Relaxed structures: amorphous SiO2/HfO2 with an oxide layer of 75% Mg and 25% Te

Each slab has the added oxide between SiO2 below and HfO2 above. Learned potentials melted, quenched and relaxed it. DFT then relaxed only its middle, for up to 12 steps.

A slab (Hf24Mg6O106Si24Te2), relaxed in r2SCAN:
162
Lattice="10.5 0 0 0 10.5 0 0 0 28" pbc="T T F"
O 4.412 6.795 5.021
O 7.144 5.593 5.122
O 6.762 8.245 5.16
O 9.366 8.758 5.169
O 7.743 0.365 5.355
O 1.712 7.989 5.351
Si 6.051 6.814 5.536
O 9.973 4.476 5.603
O 1.966 5.513 5.557
Si 2.872 6.86 5.741
Si 7.913 9.271 5.749
O 7.751 3.126 5.9
Si 8.308 4.665 5.926
O 5.55 1.588 6.03
Si 0.274 8.526 5.989
Si 7.18 1.645 6.23
Si 0.908 4.649 6.463
O 0.64 10.018 6.48
O 3.124 0.401 6.581
O 1.903 3.441 6.986
Si 4.538 0.977 7.148
O 5.881 6.712 7.148
O 10.245 7.582 7.188
O 8.402 5.485 7.323
O 3.268 7.054 7.319
O 7.734 9.245 7.398
Si 1.796 0.036 7.451
O 4.245 4.676 7.523
O 7.498 1.3 7.808
O 0.429 5.288 7.895
Si 4.544 6.226 7.906
Si 3.195 3.532 7.997
Si 9.655 6.299 7.973
O 5.365 10.351 7.999
O 4.045 2.17 8.106
O 1.057 1.199 8.345
Si 6.973 10.341 8.357
O 2.264 9.379 8.496
O 9.088 6.933 9.312
O 2.63 3.789 9.491
O 4.865 6.595 9.451
O 7.276 9.751 9.787
O 1.336 7.308 9.949
Si 1.759 8.873 9.925
Si 0.458 0.944 9.963
O 9.496 1.613 10.173
O 0.453 9.819 10.198
O 6.916 1.851 10.581
O 7.236 5.716 10.65
O 4.87 4.436 10.655
Si 5.604 5.908 10.743
Si 8.61 6.579 10.795
Si 3.216 4.202 10.935
O 3.045 9.174 10.885
Si 8.293 1.625 11.295
Mg 5.331 2.429 11.35
Si 1.03 6.437 11.294
Si 7.419 9.378 11.317
O 1.166 1.414 11.408
O 9.975 5.866 11.387
O 2.177 5.308 11.473
O 8.282 7.998 11.547
O 8.324 0.069 12.011
O 3.494 3.071 12.004
O 4.294 0.793 12.124
O 5.233 6.592 12.118
O 6.033 9.091 12.051
O 1.208 7.525 12.453
O 8.452 2.638 12.604
Te 3.821 9.572 12.563
Si 1.188 1.09 13.021
O 5.915 2.737 13.319
O 2.12 10.243 13.34
Hf 6.394 7.467 13.591
O 7.792 6.223 13.73
O 1.88 2.295 13.847
Hf 3.941 2.294 13.885
Si 7.429 2.578 13.917
O 10.434 0.662 13.963
Si 0.875 7.296 14.037
Mg 8.887 9.885 14.002
O 0.535 5.727 14.239
Mg 9.136 4.998 14.305
O 10.249 8.384 14.43
O 7.1 9.155 14.524
O 7.753 1.166 14.671
O 4.582 0.662 14.831
O 2.251 7.696 14.801
O 4.981 7.056 14.925
O 10.142 3.486 15.027
O 3.573 3.914 14.991
O 7.61 3.734 15.053
Mg 1.012 9.646 15.248
Hf 1.446 4.101 15.383
Mg 4.853 5.226 15.571
Hf 6.269 0.095 15.71
Mg 10.116 1.739 15.739
Hf 3.62 7.838 16.308
O 10.034 10.365 16.519
O 1.449 2.365 16.639
O 5.137 9.155 16.686
O 2.077 9.195 16.794
O 6.205 1.918 16.936
O 1.202 5.3 16.902
O 6.133 4.986 16.973
Hf 7.585 3.646 17.165
O 3.859 6.083 17.183
O 7.496 9.778 17.325
O 8.877 1.952 17.48
O 8.975 4.888 17.809
Te 9.005 0.153 18.067
O 3.647 0.816 18.393
Hf 2.124 2.175 18.45
O 3.811 3.514 18.571
Hf 5.031 5.314 18.624
Hf 0.205 5.425 18.556
O 3.72 8.285 18.577
Hf 5.215 1.966 18.694
Hf 5.603 8.971 18.659
Hf 1.934 9.064 18.707
O 1.171 0.4 19.142
O 6.42 3.714 19.113
O 6.164 7.13 19.123
O 0.992 7.319 19.093
O 1.08 3.767 19.216
O 6.269 0.293 19.281
O 5.02 2.026 20.849
O 10.274 2.025 20.825
O 5.019 5.525 20.847
O 10.273 5.523 20.824
O 5.019 9.024 20.848
O 10.273 9.024 20.825
O 2.302 2.018 21.034
O 7.547 2.027 21.032
O 2.301 5.52 21.031
O 7.546 5.524 21.033
O 2.302 9.02 21.034
O 7.544 9.025 21.035
Hf 1.188 0.269 21.312
Hf 6.432 0.276 21.329
Hf 1.187 3.769 21.31
Hf 6.432 3.775 21.33
Hf 1.187 7.27 21.31
Hf 6.432 7.274 21.33
Hf 3.767 2.018 22.431
Hf 9.024 2.024 22.412
Hf 3.766 5.519 22.429
Hf 9.024 5.523 22.412
Hf 3.768 9.019 22.431
Hf 9.023 9.024 22.412
O 5.062 0.273 22.804
O 7.876 0.277 22.847
O 10.315 0.274 22.78
O 2.619 3.769 22.847
O 5.063 3.773 22.806
O 7.878 3.776 22.848
O 10.318 3.771 22.78
O 2.619 7.268 22.848
O 5.063 7.27 22.805
O 7.877 7.274 22.846
O 10.316 7.274 22.779
O 2.619 0.269 22.852

A slab (Hf24Mg6O106Si24Te2), relaxed in r2SCAN:
162
Lattice="10.5 0 0 0 10.5 0 0 0 29" pbc="T T F"
O 4.008 6.889 5.463
O 0.987 2.714 5.6
O 1.86 5.415 5.589
O 1.375 8.033 5.646
O 0.278 0.039 5.793
O 5.607 4.732 5.833
O 6.736 7.254 5.847
O 9.162 8.438 6
Si 2.464 6.873 6.059
O 5.872 1.86 6.184
Si 0.933 4.253 6.222
Si 5.41 6.345 6.157
O 9.908 4.815 6.327
Si 0.179 8.973 6.299
O 6.916 9.828 6.446
Si 1.073 1.298 6.452
Si 6.163 3.413 6.65
Si 7.649 8.38 6.638
O 2.594 0.757 6.673
O 7.766 3.491 6.668
Si 6.219 0.589 7.181
Si 8.824 4.387 7.468
O 2.664 7.051 7.679
O 1.383 4.031 7.751
O 5.21 6.527 7.755
O 4.829 0.07 7.877
O 0.377 8.959 7.898
O 0.527 1.597 7.982
Si 3.307 0.58 8.128
O 8.032 5.595 8.148
O 5.564 3.476 8.151
O 7.77 8.082 8.248
O 7.292 1.156 8.293
Si 3.836 6.4 8.606
Si 0.557 3.048 8.73
O 9.531 3.603 8.708
O 3.46 4.846 8.729
O 3.392 2.081 8.751
Si 4.21 3.451 9.014
O 2.446 10.055 9.091
Si 7.89 6.795 9.19
Si 0.98 9.353 9.355
Si 7.462 0.962 9.915
O 4.014 7.2 9.982
O 9.21 6.8 10.094
O 0.979 2.908 10.244
O 6.641 6.741 10.199
O 8.297 10.058 10.347
O 0.908 8.034 10.371
O 4.759 3.562 10.538
O 0.567 10.46 10.538
O 5.982 0.554 10.589
O 8.3 2.072 10.634
Si 5.296 7.135 10.986
Mg 10.169 1.828 11.129
Si 10.129 7.421 11.239
O 5.389 8.602 11.656
Te 2.28 10.319 11.823
Si 5.126 4.254 11.937
Si 8.642 9.973 11.93
Si 5.723 10.178 11.936
O 5.017 5.887 11.978
O 9.306 8.516 12.133
O 10.422 6.271 12.352
O 6.536 3.772 12.53
O 9.563 0.601 12.655
O 1.667 1.378 12.663
O 4.551 0.336 12.829
O 7.19 10.161 12.768
O 4.037 3.671 12.978
O 1.488 9.329 13.189
Te 2.346 3.503 13.761
O 8.247 5.268 13.77
Si 9.766 5.816 13.786
Si 7.158 4.025 14.025
Hf 0.404 0.306 14.294
O 0.146 4.571 14.375
O 8.004 2.675 14.486
Mg 7.72 0.682 14.568
Mg 4.444 0.736 14.749
O 2.685 5.084 14.839
O 10.087 6.885 14.979
O 3.322 2.417 15.076
O 6.056 4.376 15.108
O 4.399 9.139 15.122
O 9.305 10.129 15.141
O 0.626 2.129 15.157
Mg 9.565 3.26 15.465
O 6.166 0.255 15.696
O 1.855 10.46 15.709
O 7.087 8.238 15.832
Mg 4.331 4.325 15.861
Mg 9.003 8.313 15.863
Si 5.833 9.163 16.013
Hf 0.976 5.565 16.105
O 1.889 7.418 16.634
Hf 3.002 9.13 16.566
Hf 1.887 1.847 16.889
O 2.187 3.892 16.944
O 9.791 4.556 16.871
O 3.625 0.771 17.363
O 4.986 8.663 17.41
O 0.175 1.262 17.673
O 9.852 8.037 17.667
O 4.593 4.754 17.841
O 1.038 5.532 18.222
O 7.784 3.676 18.609
O 2.571 9.082 18.583
Hf 1.158 7.602 18.651
Hf 2.796 4.585 18.796
Hf 9.472 4.734 18.883
O 8.056 10.047 18.883
O 7.864 6.25 18.96
O 2.61 2.548 19.056
Hf 6.267 4.797 19.078
Hf 9.5 0.93 19.195
Hf 4.196 1.351 19.253
Hf 4.299 8.154 19.291
Hf 8.678 8.175 19.275
O 2.87 6.632 19.355
O 5.325 2.941 19.704
O 10.203 3.005 19.714
O 5.442 6.577 19.78
O 10.242 6.699 19.827
O 10.474 9.78 19.754
O 4.987 10.032 19.779
O 3.888 1.229 21.373
O 9.139 1.232 21.361
O 3.888 4.728 21.373
O 9.142 4.734 21.358
O 3.885 8.236 21.373
O 9.139 8.243 21.359
O 1.17 1.233 21.564
O 6.417 1.23 21.567
O 1.171 4.73 21.561
O 6.417 4.733 21.559
O 1.168 8.235 21.566
O 6.414 8.233 21.56
Hf 0.056 2.981 21.844
Hf 0.058 6.482 21.842
Hf 0.054 9.985 21.846
Hf 5.303 2.981 21.853
Hf 5.302 6.482 21.854
Hf 5.3 9.982 21.856
Hf 7.894 1.231 22.949
Hf 7.893 4.733 22.944
Hf 7.891 8.233 22.945
Hf 2.64 1.23 22.959
Hf 2.639 4.728 22.957
Hf 2.638 8.232 22.959
O 3.937 2.977 23.329
O 9.187 2.983 23.315
O 3.937 6.48 23.329
O 9.19 6.485 23.312
O 3.936 9.981 23.334
O 9.188 9.985 23.322
O 1.492 2.982 23.38
O 6.747 2.985 23.375
O 1.495 6.479 23.375
O 6.748 6.484 23.373
O 1.492 9.983 23.38
O 6.746 9.98 23.378

A slab (Hf24Mg6O106Si24Te2), relaxed in r2SCAN:
162
Lattice="10.5 0 0 0 10.5 0 0 0 29" pbc="T T F"
O 7.545 0.778 5.43
O 10.329 0.141 5.546
O 1.851 8.677 5.658
O 4.796 1.503 5.774
O 2.276 0.732 5.924
O 6.737 3.185 5.942
O 2.401 5.958 5.876
Si 8.825 0.057 6.159
Si 6.364 1.635 6.187
O 4.416 7.71 6.159
O 8.548 8.969 6.154
Si 2.773 7.508 6.311
Si 1.202 10.078 6.252
O 2.776 3.269 6.434
O 6.147 5.694 6.354
Si 3.366 1.736 6.541
Si 2.027 4.667 6.844
O 0.393 4.509 6.89
Si 6.69 4.343 7.055
O 9.346 6.672 7.095
Si 5.548 6.995 7.116
Si 8.456 7.984 7.42
O 8.212 4.478 7.597
O 6.854 7.806 7.628
O 8.913 0.657 7.691
Si 9.656 5.201 7.706
O 6.475 1.238 7.769
O 0.888 9.844 7.842
O 2.497 7.604 7.911
O 3.584 1.217 8.057
O 5.593 3.934 8.197
O 2.55 5.073 8.332
O 4.798 6.534 8.476
O 9.142 8.653 8.724
Si 7.773 1.135 8.753
Si 3.217 6.475 8.822
Si 0.05 9.358 9.144
O 10.115 5.268 9.253
Si 4.089 0.795 9.569
O 8.221 2.43 9.647
Si 5.347 3.54 9.77
O 4.617 9.802 9.848
O 7.383 0.064 9.874
O 5.209 1.947 9.978
O 0.901 8.304 10.034
Mg 5.821 8.229 10.068
O 10.256 0.08 10.161
O 2.849 6.546 10.334
O 3.973 4.143 10.389
O 2.787 1.089 10.53
O 6.609 4.226 10.514
Si 10.445 5.043 10.804
O 1.34 4.233 10.949
Si 7.891 3.33 11.012
O 7.348 8.469 11.21
O 9.202 4.22 11.366
Si 7.401 10.033 11.43
Si 2.83 4.096 11.527
Si 0.794 7.868 11.599
O 0.087 6.418 11.653
O 4.8 7.533 11.655
Si 10.244 0.037 11.79
Si 3.397 6.848 11.814
Si 2.494 1.25 12.126
O 8.697 0.286 12.231
O 0.871 1.049 12.324
O 6.223 0.055 12.416
O 7.491 2.741 12.425
O 2.241 7.831 12.363
O 0.002 9.037 12.36
Mg 4.651 9.364 12.389
O 2.871 2.819 12.506
O 3.19 5.376 12.561
O 3.406 0.267 12.973
Mg 7.254 1.286 13.621
O 5.557 4.64 13.742
O 4.58 8.717 14.284
Te 7.256 4.516 14.366
Mg 3.807 4.73 14.455
Mg 4.524 0.221 14.66
O 1.552 1.454 15.066
O 7.227 2.815 15.133
O 1.616 8.396 15.203
O 6.499 0.369 15.345
O 4.205 2.047 15.317
O 9.64 0.054 15.588
O 2.555 3.918 15.745
Hf 3.53 8.121 15.729
Si 2.685 2.292 15.832
Hf 1.072 10.144 15.844
O 3.742 6.116 15.9
O 6.871 5.362 16.093
O 3.228 10.209 16.139
Mg 5.832 2.075 16.437
Hf 7.999 0.064 16.578
O 8.165 8.829 17.447
O 2.473 1.922 17.457
O 4.932 3.659 17.534
Hf 3.087 5.038 17.486
Te 10.173 5.417 17.481
O 4.529 8.626 17.583
O 7.687 1.656 17.735
O 1.029 4.16 17.822
O 1.398 9.595 17.839
O 8.62 4.366 17.964
Hf 6.457 4.996 17.988
O 1.902 6.631 17.972
O 5.09 1.012 18.106
Hf 3.411 10.411 18.145
O 4.636 5.952 18.537
O 10.203 1.453 18.886
O 9.971 6.676 18.894
O 6.947 6.651 19.004
Hf 1.335 2.502 19.242
Hf 8.645 2.636 19.231
Hf 1.255 8.108 19.18
Hf 8.332 8.122 19.229
Hf 4.625 2.537 19.294
Hf 5.096 7.763 19.258
O 6.577 3.589 19.63
O 3.075 3.882 19.581
O 3.01 1.227 19.727
O 3.165 8.857 19.716
O 6.595 9.085 19.78
O 10.074 9.052 19.796
O 10.208 3.782 19.875
O 1.365 2.604 21.398
O 4.866 2.603 21.395
O 8.369 2.605 21.393
O 1.358 7.855 21.391
O 4.867 7.853 21.391
O 8.377 7.855 21.391
O 1.364 5.13 21.587
O 4.865 5.128 21.587
O 8.366 5.131 21.582
O 1.365 10.382 21.585
O 4.867 10.379 21.586
O 8.368 10.382 21.582
Hf 3.113 4.014 21.881
Hf 6.616 4.015 21.877
Hf 10.114 4.013 21.878
Hf 3.114 9.268 21.874
Hf 6.619 9.266 21.872
Hf 10.117 9.263 21.876
Hf 1.365 1.348 22.98
Hf 8.368 1.349 22.976
Hf 4.867 1.35 22.977
Hf 1.363 6.602 22.975
Hf 4.866 6.601 22.974
Hf 8.368 6.601 22.973
O 6.618 2.643 23.348
O 3.112 7.894 23.342
O 6.619 7.893 23.342
O 3.116 0.202 23.401
O 6.617 0.201 23.4
O 10.116 0.198 23.403
O 3.116 2.644 23.353
O 10.112 2.641 23.352
O 10.113 5.449 23.403
O 3.114 5.455 23.402
O 6.616 5.453 23.401
O 10.117 7.892 23.353

A slab (Hf24Mg6O106Si24Te2), relaxed in r2SCAN:
162
Lattice="10.5 0 0 0 10.5 0 0 0 28" pbc="T T F"
O 3.939 5.173 5.147
O 6.318 6.711 5.125
O 8.316 8.392 5.303
O 9.181 1.003 5.445
O 1.421 1.264 5.378
O 1.202 4.577 5.443
O 3.978 0.631 5.579
O 8.992 4.563 5.641
O 5.67 9.144 5.611
O 0.269 9.429 5.579
O 10.44 6.802 5.651
O 6.534 1.057 5.803
Si 5.37 5.598 5.816
Si 6.825 8.054 5.886
Si 0.126 0.5 5.962
O 6.305 4.277 5.973
Si 2.709 4.539 6.035
Si 9.786 8.22 6.009
Si 10.389 5.257 6.124
Si 2.78 1.459 6.248
Si 5.329 0.082 6.254
O 3.137 3.019 6.332
Si 7.97 1.132 6.526
Si 7.769 4.099 6.631
O 8.038 2.604 7.161
O 4.993 6.322 7.217
O 2.613 5.385 7.419
O 7.034 8.044 7.515
O 0.086 0.824 7.574
O 9.595 8.329 7.625
O 8.042 10.459 7.638
O 2.591 0.856 7.749
O 10.423 5.112 7.758
O 5.168 0.045 7.877
O 7.86 4.992 7.981
Si 8.206 8.943 8.203
Si 3.793 6.082 8.26
Si 1.27 0.757 8.675
Si 9.235 4.966 8.85
O 3.376 7.338 9.072
O 4.292 4.793 9.165
O 0.996 9.802 9.42
Si 5.039 0.591 9.48
O 4.945 2.281 9.748
O 9.62 3.702 9.814
O 8.715 9.106 9.767
O 1.221 1.795 9.869
O 9.005 6.196 9.894
O 6.404 0.103 10.139
O 3.741 10.416 10.143
Si 4.391 3.709 10.331
Si 10.313 9.143 10.273
Mg 3.218 8.616 10.359
O 0.413 7.7 10.686
O 2.904 3.389 11.005
Si 9.789 6.624 11.245
Mg 7.873 10.453 11.178
Si 1.842 2.243 11.285
Si 9.837 3.785 11.415
O 5.097 4.577 11.561
O 9.942 9.998 11.635
O 10.405 5.246 11.849
O 0.457 2.773 12.041
O 8.366 3.489 12.053
O 3.238 7.515 12.132
O 2.337 1.093 12.315
O 8.994 7.401 12.376
O 7.734 1.006 12.819
Hf 4.557 5.902 12.941
O 6 7.242 13.189
Si 8.023 2.516 13.29
Hf 9.815 9.023 13.388
O 4.762 0.815 13.535
Si 3.191 0.609 13.602
Si 2.555 7.932 13.56
O 0.937 7.83 13.693
O 3.479 4.263 13.758
O 7.795 9.155 13.864
O 2.837 9.523 13.958
O 6.785 2.676 14.381
O 9.237 2.808 14.353
Si 6.764 7.975 14.39
O 0.209 10.464 14.388
Mg 0.538 2.012 14.544
O 3.33 6.895 14.522
Hf 6.442 0.374 14.565
O 5.585 5.186 14.823
O 2.493 1.296 14.923
Te 10.453 5.186 15.135
O 1.126 3.813 15.153
O 5.784 9.018 15.24
Te 4.412 3.736 15.261
O 7.541 6.962 15.389
O 8.202 0.684 15.588
Hf 1.562 10.188 15.939
Hf 7.991 2.684 16.139
O 5.731 1.016 16.422
O 9.037 4.479 16.386
Mg 3.519 6.961 16.493
O 0.151 1.381 16.609
O 2.527 8.579 16.616
O 3.807 4.969 16.69
Hf 6.572 5.849 16.72
O 0.543 5.952 16.768
O 0.015 9.055 16.835
O 6.464 3.748 16.917
Mg 5.635 9.303 17.303
Hf 9.006 10.408 17.275
O 5.325 7.197 17.393
O 7.574 9.205 17.746
O 7.921 1.697 17.941
O 2.009 0.044 18.015
O 2.132 3.274 18.189
Hf 9.722 5.302 18.24
O 7.892 6.122 18.231
Hf 5.922 1.784 18.307
Hf 1.371 8.407 18.323
Hf 0.947 1.721 18.424
O 2.6 6.735 18.496
Hf 3.204 4.763 18.6
O 5.17 0.046 18.884
O 10.111 3.463 18.921
O 10.107 0.082 18.99
O 4.79 3.458 18.957
O 10.227 7.154 18.968
Mg 7.918 7.944 19.085
O 1.136 1.691 20.554
O 6.386 1.692 20.557
O 1.136 5.201 20.552
O 6.386 5.197 20.556
O 1.138 8.698 20.553
O 6.387 8.698 20.556
O 3.859 1.702 20.75
O 9.108 1.702 20.75
O 9.107 5.201 20.748
O 3.859 8.7 20.749
O 9.11 8.7 20.75
O 3.859 5.201 20.751
Hf 4.973 3.451 21.043
Hf 10.222 3.453 21.039
Hf 4.974 6.952 21.04
Hf 10.224 6.951 21.037
Hf 4.974 10.451 21.039
Hf 10.225 10.451 21.037
Hf 2.388 1.698 22.139
Hf 7.639 1.698 22.141
Hf 2.388 5.2 22.138
Hf 7.639 5.2 22.141
Hf 2.388 8.699 22.139
Hf 7.64 8.699 22.14
O 6.346 3.45 22.514
O 1.096 3.452 22.508
O 1.095 6.952 22.51
O 6.346 6.954 22.512
O 1.095 10.45 22.51
O 6.346 10.451 22.512
O 3.536 3.45 22.566
O 8.787 3.452 22.566
O 3.536 6.95 22.564
O 8.787 6.949 22.565
O 8.787 10.45 22.563
O 3.536 10.45 22.563

A slab (Hf24Mg6O106Si24Te2), relaxed in r2SCAN:
162
Lattice="10.5 0 0 0 10.5 0 0 0 29" pbc="T T F"
O 1.486 5.811 5.344
O 1.448 0.438 5.638
O 2.027 2.975 5.6
O 0.643 8.482 5.701
O 9.312 0.175 6.019
O 3.98 1.221 6.015
O 10.128 4.132 6.097
Si 1.259 4.335 6.058
O 6.756 0.891 6.181
Si 2.407 1.551 6.334
Si 1.515 7.2 6.253
O 5.111 9.277 6.262
Si 0.287 9.986 6.26
O 3.102 7.544 6.467
Si 5.26 0.381 6.586
Si 8.188 0.898 6.993
Si 4.492 8.036 7.145
O 8.543 2.497 7.32
O 7.865 5.227 7.274
O 5.612 6.841 7.341
Si 9.067 4.085 7.352
O 1.867 4.511 7.561
O 0.76 6.857 7.659
O 0.387 9.993 7.883
O 2.063 1.444 7.964
Si 6.961 6.324 8.139
O 5.217 0.581 8.187
O 8.077 10.421 8.338
Si 0.943 5.465 8.48
O 10.018 4.666 8.603
O 7.754 7.709 8.572
O 4.125 8.691 8.602
Si 0.948 0.635 8.884
O 10.295 1.698 9.267
Si 7.743 9.156 9.314
Si 4.861 9.972 9.295
O 6.55 5.437 9.424
O 6.261 9.407 9.909
O 8.316 3.409 9.997
O 1.452 5.589 10.004
O 1.468 10.398 10.182
Si 9.649 2.581 10.456
Si 7.268 4.53 10.544
O 4.17 0.191 10.577
O 8.773 9.035 10.566
O 0.304 3.455 11.117
O 6.107 3.695 11.281
Si 1.134 4.831 11.445
O 7.995 5.542 11.548
O 9.125 1.521 11.558
O 2.436 8.453 11.589
Si 1.548 9.825 11.662
Si 4.018 0.651 12.121
O 0.028 5.734 12.248
Si 9.082 9.011 12.154
O 2.388 4.521 12.325
O 0.125 9.528 12.348
O 4.348 6.63 12.404
O 2.458 0.381 12.531
O 4.459 2.149 12.456
Si 5.845 2.97 12.687
Si 9.018 5.979 12.718
O 8.86 7.595 12.89
O 8.134 10.079 12.944
Si 8.473 1.17 12.98
O 7.059 1.99 13.126
O 4.98 10.21 13.071
Te 3.439 7.995 13.155
Mg 3.892 4.982 13.334
O 5.552 4.068 13.824
O 1.786 7.229 13.893
O 8.6 5.137 14.05
O 9.412 1.566 14.207
Mg 9.194 3.415 14.787
O 6.012 8.375 14.841
Te 5.68 10.165 14.908
Mg 6.861 4.793 15.083
O 1.366 4.957 15.144
O 3.765 6.168 15.205
Si 2.152 6.375 15.226
O 4.094 9.941 15.862
Mg 10.284 0.919 15.955
O 7.63 3.249 16.008
O 10.432 3.001 16.187
Mg 5.225 7.273 16.254
O 9.07 9.832 16.341
Si 1.225 3.91 16.378
O 1.35 10.158 16.395
O 2.495 2.939 16.53
O 1.683 7.185 16.545
Mg 0.171 8.603 16.451
O 6.697 5.997 16.587
Hf 2.872 9.967 17.611
Hf 8.019 2.824 17.833
O 1.164 4.83 17.757
O 4.149 7.96 17.849
O 6.922 0.996 17.915
O 9.521 7.827 17.922
O 6.86 8.371 17.937
O 4.171 1.179 18.011
O 9.469 1.332 17.961
O 8.893 4.724 18.103
Hf 7.876 6.521 18.073
Hf 8.199 9.942 18.089
O 3.78 4.742 18.244
Hf 2.637 6.516 18.399
Hf 2.861 2.697 18.463
O 1.794 0.874 18.735
O 1.743 8.555 18.727
O 6.451 3.216 19.092
Hf 5.523 1.083 19.497
Hf 10.408 4.69 19.505
O 6.468 6.318 19.486
Hf 5.418 8.292 19.536
Hf 0.089 1.37 19.611
Hf 5.218 4.72 19.622
Hf 0.075 8.012 19.639
O 1.243 3.099 19.677
O 1.227 6.296 19.799
O 9.573 9.913 19.842
O 4.122 9.895 19.92
O 6.665 9.927 19.883
O 9.228 2.945 20.028
O 4.129 2.874 20.094
O 9.198 6.441 20.061
O 3.98 6.552 20.067
O 5.191 1.184 21.698
O 10.438 1.193 21.686
O 5.195 4.686 21.695
O 10.439 4.691 21.689
O 5.195 8.178 21.701
O 10.442 8.188 21.69
O 2.664 1.179 21.882
O 7.91 1.194 21.89
O 2.664 4.678 21.884
O 7.912 4.696 21.895
O 2.668 8.178 21.889
O 7.913 8.191 21.893
Hf 3.78 2.93 22.175
Hf 9.026 2.943 22.174
Hf 3.782 6.427 22.179
Hf 9.028 6.442 22.179
Hf 3.781 9.93 22.18
Hf 9.025 9.943 22.173
Hf 1.191 1.181 23.27
Hf 6.442 1.189 23.283
Hf 1.192 4.679 23.273
Hf 6.441 4.689 23.285
Hf 1.193 8.179 23.274
Hf 6.444 8.186 23.288
O 10.398 2.939 23.646
O 10.395 9.943 23.644
O 2.34 2.928 23.697
O 5.148 2.938 23.652
O 7.591 2.94 23.705
O 2.337 6.426 23.697
O 5.145 6.43 23.66
O 7.59 6.442 23.711
O 10.396 6.437 23.652
O 2.336 9.929 23.697
O 5.144 9.936 23.659
O 7.587 9.94 23.702

A slab (Hf24Mg6O106Si24Te2), relaxed in r2SCAN:
162
Lattice="10.5 0 0 0 10.5 0 0 0 29" pbc="T T F"
O 3.78 10.468 5.413
O 1.109 0.936 5.492
O 9.047 0.356 5.702
O 6.567 9.819 5.672
O 8.426 7.992 5.83
Si 2.573 0.771 6.173
Si 8.095 9.594 6.204
Si 10.237 1.318 6.327
O 10.096 2.97 6.337
O 6.473 6.124 6.329
Si 5.128 10.182 6.337
O 3.135 2.263 6.511
O 8.878 5.301 6.576
Si 7.968 6.648 6.686
O 5.051 3.951 6.856
O 5.435 1.147 7.019
O 4.681 8.892 7.222
Si 4.541 2.48 7.307
Si 9.962 4.317 7.299
Si 5.628 5.337 7.479
O 0.673 5.413 7.579
O 2.347 10.496 7.608
O 8.275 9.634 7.817
O 10.433 0.871 7.882
O 2.32 7.533 7.997
O 4.578 6.407 8.087
Si 3.906 7.888 8.236
O 7.896 7.128 8.255
Si 0.96 6.769 8.473
O 10.276 7.886 8.46
Si 1.273 0.52 8.713
O 9.624 3.639 8.746
O 6.603 4.826 8.678
Si 8.754 8.41 8.769
O 4.354 2.448 8.914
O 1.84 1.904 9.361
O 3.997 8.408 9.777
O 0.684 5.856 9.899
O 0.885 9.991 9.867
Si 3.219 2.451 10.09
Si 10.147 4.567 10.053
Si 7.183 4.779 10.169
O 8.455 8.672 10.29
O 8.716 5.204 10.484
O 7.021 3.206 10.626
O 3.038 4.024 10.62
O 0.208 3.464 11.123
O 3.55 1.524 11.306
O 6.357 5.683 11.251
Si 3.591 8.124 11.331
O 3.184 6.548 11.469
Si 0.989 9.878 11.463
O 2.37 9.126 11.804
Si 3.183 4.99 11.912
Si 8.729 8.733 11.882
Si 7.289 2.553 12.055
O 10.341 8.959 12.06
O 0.787 0.889 12.187
Si 10.448 2.331 12.243
O 8.835 2.113 12.288
O 4.785 8.455 12.346
O 7.933 10.03 12.382
O 6.216 1.635 12.718
O 4.583 4.592 12.722
O 8.385 7.402 12.696
Si 6.048 5.273 12.781
Mg 4.335 1.631 12.989
O 7.186 3.967 13.116
O 2.071 4.759 13.079
O 0.335 2.92 13.71
Si 4.688 8.975 13.919
O 3.981 10.434 13.945
O 6.296 6.158 14.063
O 2.859 2.431 14.151
Si 1.776 3.617 14.213
Te 7.589 0.092 14.295
Mg 2.179 0.59 14.268
O 6.322 9.141 14.314
O 9.09 5.259 14.749
Hf 8.103 7.308 14.67
O 8.885 9.301 14.791
Te 8.245 3.624 14.885
O 4.042 7.882 14.863
O 1.505 4.261 15.68
O 1.262 0.115 15.834
Mg 5.064 6.601 15.824
O 9.622 7.354 16.05
O 7.154 0.381 16.224
O 7.029 4.073 16.186
Mg 0.085 5.686 16.233
Mg 10.372 9.188 16.181
O 6.88 7.232 16.269
O 4.087 5.82 17.441
Hf 2.079 0.334 17.644
O 0.835 2.283 17.601
O 3.396 2.144 17.706
O 1.135 8.928 17.749
Hf 2.088 3.82 17.84
O 9.17 5.509 17.788
O 1.335 5.779 17.801
O 9.081 9.303 17.787
O 3.644 9.459 17.752
Hf 7.997 7.446 17.884
O 8.529 2.234 17.951
Hf 7.629 0.27 18.11
Mg 2.462 7.483 18.204
Hf 7.675 4.118 18.264
O 6.651 8.868 18.582
O 6.76 6.001 18.732
O 5.915 0.756 19.009
O 5.911 3.657 19.026
Hf 4.863 5.595 19.225
O 0.868 0.448 19.322
Hf 4.554 2.179 19.35
Hf 10.143 2.162 19.293
Hf 4.824 9.377 19.293
Hf 10.482 5.769 19.437
Hf 10.424 9.11 19.408
O 0.861 3.894 19.489
O 3.478 4.031 19.677
O 8.998 7.429 19.75
O 3.965 7.455 19.698
O 8.867 0.445 19.839
O 1.056 7.435 19.794
O 3.544 0.457 19.899
O 8.846 3.955 19.877
O 4.795 2.207 21.485
O 10.042 2.207 21.479
O 4.794 5.708 21.485
O 10.045 5.703 21.477
O 4.798 9.204 21.483
O 10.044 9.204 21.479
O 2.27 2.21 21.681
O 7.515 2.208 21.673
O 2.268 5.71 21.679
O 7.517 5.711 21.672
O 2.267 9.211 21.681
O 7.519 9.208 21.673
Hf 3.383 0.46 21.972
Hf 8.633 0.46 21.961
Hf 3.384 3.961 21.97
Hf 8.632 3.959 21.959
Hf 3.381 7.462 21.971
Hf 8.634 7.459 21.96
Hf 0.796 2.208 23.065
Hf 6.049 2.206 23.067
Hf 0.795 5.707 23.065
Hf 6.051 5.709 23.066
Hf 0.794 9.208 23.067
Hf 6.051 9.205 23.067
O 4.757 0.458 23.442
O 10.003 0.458 23.434
O 4.756 3.961 23.442
O 10.002 3.959 23.433
O 4.755 7.463 23.441
O 10.002 7.459 23.434
O 1.943 0.459 23.496
O 7.198 0.458 23.488
O 1.944 3.959 23.493
O 7.197 3.959 23.485
O 1.942 7.459 23.494
O 7.199 7.457 23.49
